Relaxed crystal structures

Ta2W2O11 (C2), relaxed in r2SCAN+U:
{"group": "C2", "cell": {"a": 27.93, "b": 3.841, "c": 3.883, "beta": 89.87}, "sites": [["W", "4c", 0.0669, 0.027, 0.0621], ["Ta", "4c", 0.2016, -0.0386, 0.9684], ["O", "2a", 0, -0.0236, 0], ["O", "4c", 0.1339, -0.0266, -0.0007], ["O", "4c", 0.2797, -0.0398, 0.0032], ["O", "4c", 0.0666, -0.0077, 0.5155], ["O", "4c", 0.2024, -0.0431, 0.4908], ["O", "4c", 0.0672, 0.4887, 0.0191]]}

WMoO6 (P-1), relaxed in r2SCAN+U:
{"group": "P-1", "cell": {"a": 5.472, "b": 5.423, "c": 7.266, "alpha": 89.97, "beta": 91.09, "gamma": 90.02}, "sites": [["W", "2i", 0.2552, 0.1788, 0.2583], ["Mo", "2i", 0.2547, 0.3225, 0.7579], ["O", "2i", 0.0321, 0.9502, 0.2857], ["O", "2i", 0.0318, 0.5485, 0.7836], ["O", "2i", 0.4776, 0.5047, 0.2151], ["O", "2i", 0.4755, 0.9957, 0.7158], ["O", "2i", 0.2493, 0.316, 0.4977], ["O", "2i", 0.2466, 0.1894, -0.0025]]}

WO3 (P-1), relaxed in r2SCAN+U:
{"group": "P-1", "cell": {"a": 7.37, "b": 7.506, "c": 7.714, "alpha": 88.99, "beta": 90.79, "gamma": 90.77}, "sites": [["W", "2i", 0.2568, 0.0199, 0.2833], ["W", "2i", 0.2507, 0.5223, 0.2174], ["W", "2i", 0.2434, 0.0249, 0.7807], ["W", "2i", 0.2491, 0.5273, 0.7199], ["O", "2i", 0.0005, 0.0341, 0.215], ["O", "2i", 0.5017, 0.5345, 0.219], ["O", "2i", 0.0019, 0.4648, 0.2825], ["O", "2i", 0.5002, 0.9657, 0.2831], ["O", "2i", 0.2839, 0.258, 0.2785], ["O", "2i", 0.2136, 0.7582, 0.2221], ["O", "2i", 0.2157, 0.2577, 0.7276], ["O", "2i", 0.2868, 0.758, 0.7725], ["O", "2i", 0.2849, 0.036, 1.0053], ["O", "2i", 0.2828, 0.5368, 0.4946], ["O", "2i", 0.217, 0.4837, 0.9946], ["O", "2i", 0.2154, 0.9828, 0.5055]]}

WO3 (P21/c), relaxed in r2SCAN+U:
{"group": "P2_1/c", "cell": {"a": 5.436, "b": 5.384, "c": 7.345, "beta": 90.87}, "sites": [["W", "4e", 0.2464, 0.19, 0.2426], ["O", "4e", 0.0214, 0.5036, 0.2829], ["O", "4e", 0.2511, 0.1882, 0.5015], ["O", "4e", 0.4754, 0.5411, 0.7171]]}

WO3 (P63/mcm), relaxed in r2SCAN:
{"group": "P6_3/mcm", "cell": {"a": 7.453, "c": 7.498}, "sites": [["W", "6g", 0.4639, 0, 0.25], ["O", "6f", 0.5, 0, 0], ["O", "12j", 0.4235, 0.216, 0.25]]}

WMoO6 (P-1), relaxed in r2SCAN+U:
{"group": "P-1", "cell": {"a": 5.273, "b": 5.148, "c": 7.775, "alpha": 90.22, "beta": 91.72, "gamma": 89.77}, "sites": [["W", "2i", 0.2541, 0.2342, 0.2905], ["Mo", "2i", 0.2574, 0.2665, 0.791], ["O", "2i", 0.0354, 0.9665, 0.2861], ["O", "2i", 0.0334, 0.5319, 0.7879], ["O", "2i", 0.4575, 0.5418, 0.2116], ["O", "2i", 0.4551, 0.9575, 0.7141], ["O", "2i", 0.2524, 0.3263, 0.5063], ["O", "2i", 0.2528, 0.1765, 0.0049]]}
